Relaxed surfaces of CdPo (Pnnm)

Miller indices refer to the conventional cell with roughly a = 8.3 Å, b = 7.6 Å, c = 4.8 Å. A slab's termination, or an adsorbate's site, needn't be the most stable one. Unless it was free, the lattice is the bulk crystal's, which may come from another functional.

A (010) slab (8 Cd and 8 Po atoms), relaxed in r2SCAN:
16
Lattice="4.7574 0 0 0 8.2892 0 0 0 27.9888" pbc="T T F"
Po 0 2.554 7.776
Po 2.379 6.995 8.197
Cd 0 5.323 8.342
Cd 2.379 1.797 9.233
Cd 2.379 6.528 11.066
Po 2.379 1.055 12.057
Po 0 5.154 12.071
Cd 0 2.311 13.127
Cd 0 5.979 14.861
Po 0 3.135 15.918
Po 2.379 7.234 15.932
Cd 2.379 1.761 16.923
Cd 2.379 6.492 18.755
Cd 0 2.966 19.647
Po 2.379 1.294 19.792
Po 0 5.735 20.213

A (100) slab (8 Cd and 8 Po atoms), relaxed in r2SCAN:
16
Lattice="4.7574 0 0 0 7.6375 0 0 0 28.9829" pbc="T T F"
Po 2.379 5.735 7.05
Cd 2.379 0.487 8.539
Cd 0 4.881 8.474
Po 0 1.979 9.247
Po 0 5.739 11.377
Cd 0 2.906 12.096
Cd 2.379 6.798 12.681
Po 2.379 1.95 13.473
Po 2.379 5.687 15.51
Cd 2.379 0.839 16.302
Cd 0 4.732 16.887
Po 0 1.899 17.606
Po 0 5.658 19.736
Cd 2.379 7.151 20.444
Cd 0 2.757 20.509
Po 2.379 1.903 21.933

A (110) slab (12 Cd and 12 Po atoms), relaxed in r2SCAN:
24
Lattice="4.7574 0 0 0 11.2713 0 0 0 29.9547" pbc="T T F"
Po 2.379 8.156 6.801
Cd 0 9.615 7.626
Po 0 1.062 8.426
Cd 2.379 6.51 9.087
Cd 2.379 0.75 10.037
Po 0 5.093 9.992
Po 2.379 9.187 11.388
Cd 0 7.511 11.733
Po 2.379 2.065 12.683
Cd 0 3.732 12.752
Cd 2.379 10.635 13.937
Po 0 6.138 14.379
Po 0 10.309 15.576
Cd 2.379 5.811 16.018
Cd 0 1.443 17.203
Po 2.379 3.11 17.271
Cd 0 8.936 18.222
Po 2.379 7.26 18.566
Cd 2.379 4.425 19.918
Po 0 0.082 19.963
Cd 2.379 9.937 20.868
Po 0 4.113 21.529
Cd 0 6.832 22.328
Po 2.379 8.291 23.154

A (301) slab (20 Cd and 20 Po atoms), relaxed in r2SCAN:
40
Lattice="7.6375 0 0 0 16.5048 0 0 0 24.7398" pbc="T T F"
Po 5.518 2.432 7.117
Po 5.938 10.685 7.117
Po 1.946 5.791 7.682
Po 1.873 14.044 7.682
Cd 6.951 4.743 7.853
Cd 4.505 12.995 7.853
Cd 3.144 3.331 8.466
Cd 0.675 11.584 8.466
Cd 6.649 1.259 9.498
Cd 4.807 9.511 9.498
Po 5.692 6.704 9.716
Po 5.764 14.956 9.716
Po 1.835 1.477 10.243
Cd 0.944 6.952 10.212
Po 1.984 9.73 10.243
Cd 2.875 15.204 10.212
Po 5.665 2.572 12.059
Cd 4.677 5.319 12.067
Po 5.792 10.825 12.059
Cd 6.779 13.572 12.067
Cd 0.858 2.933 12.673
Po 1.846 5.68 12.681
Cd 2.96 11.185 12.673
Po 1.973 13.933 12.681
Cd 4.763 1.301 14.528
Po 5.654 6.775 14.497
Cd 6.694 9.553 14.528
Po 5.803 15.027 14.497
Po 1.874 1.549 15.024
Po 1.945 9.801 15.024
Cd 2.83 6.994 15.242
Cd 0.988 15.246 15.242
Cd 6.963 4.921 16.273
Cd 4.494 13.174 16.273
Cd 3.133 3.51 16.886
Cd 0.686 11.762 16.886
Po 5.764 2.461 17.058
Po 5.692 10.713 17.058
Po 1.7 5.82 17.623
Po 2.119 14.073 17.623
